Relaxed crystal structures

Ti2ZnAl3 (Cmmm), relaxed in r2SCAN:
{"group": "Cmmm", "cell": {"a": 3.898, "b": 12.114, "c": 3.931}, "sites": [["Ti", "4i", 0, 0.3408, 0], ["Zn", "2a", 0, 0, 0], ["Al", "2c", 0.5, 0, 0.5], ["Al", "4j", 0, 0.171, 0.5]]}

TiVZnB2 (Amm2), relaxed in r2SCAN:
{"group": "Amm2", "cell": {"a": 3.149, "b": 2.977, "c": 11.234}, "sites": [["Zn", "2a", 0, 0, 0], ["B", "2a", 0, 0, 0.2023], ["B", "2a", 0, 0, 0.7798], ["Ti", "2b", 0.5, 0, 0.3534], ["V", "2b", 0.5, 0, 0.6397]]}

V2ZnB2 (Cmmm), relaxed in r2SCAN:
{"group": "Cmmm", "cell": {"a": 2.961, "b": 11.02, "c": 3.062}, "sites": [["Zn", "2a", 0, 0, 0], ["B", "4i", 0, 0.2084, 0], ["V", "4j", 0, 0.3546, 0.5]]}

Ti2Be3Zn (R-3m), relaxed in r2SCAN:
{"group": "R-3m", "cell": {"a": 4.666, "c": 11.436}, "sites": [["Zn", "3a", 0, 0, 0], ["Be", "9d", 0.5, 0, 0.5], ["Ti", "6c", 0, 0, 0.3769]]}

Ti2Be3Zn (R-3m), relaxed in PBEsol:
{"group": "R-3m", "cell": {"a": 4.629, "c": 11.357}, "sites": [["Zn", "3a", 0, 0, 0], ["Be", "9d", 0.5, 0, 0.5], ["Ti", "6c", 0, 0, 0.3769]]}

HfTi2ZnB4 (Pmmm), relaxed in r2SCAN:
{"group": "Pmmm", "cell": {"a": 3.36, "b": 3.078, "c": 8.277}, "sites": [["Hf", "1b", 0.5, 0, 0], ["Ti", "2t", 0.5, 0.5, 0.3122], ["B", "2r", 0, 0.5, 0.1153], ["B", "2q", 0, 0, 0.2218], ["Zn", "1c", 0, 0, 0.5]]}

HfTiZnB2 (Amm2), relaxed in r2SCAN:
{"group": "Amm2", "cell": {"a": 3.325, "b": 3.081, "c": 11.825}, "sites": [["Zn", "2a", 0, 0, 0], ["B", "2a", 0, 0, 0.233], ["B", "2a", 0, 0, 0.8027], ["Ti", "2b", 0.5, 0, 0.3696], ["Hf", "2b", 0.5, 0, 0.6501]]}

Ti2ZnB2 (I41/amd), relaxed in r2SCAN:
{"group": "I4_1/amd", "origin": 1, "cell": {"a": 3.125, "c": 22.712}, "sites": [["Zn", "4a", 0, 0, 0], ["B", "8e", 0, 0, 0.1062], ["Ti", "8e", 0, 0, 0.4295]]}

Ti2ZnB2 (P4/mbm), relaxed in r2SCAN:
{"group": "P4/mbm", "cell": {"a": 5.846, "c": 3.219}, "sites": [["Zn", "2a", 0, 0, 0], ["Ti", "4h", 0.18, 0.68, 0.5], ["B", "4g", 0.3965, 0.8965, 0]]}
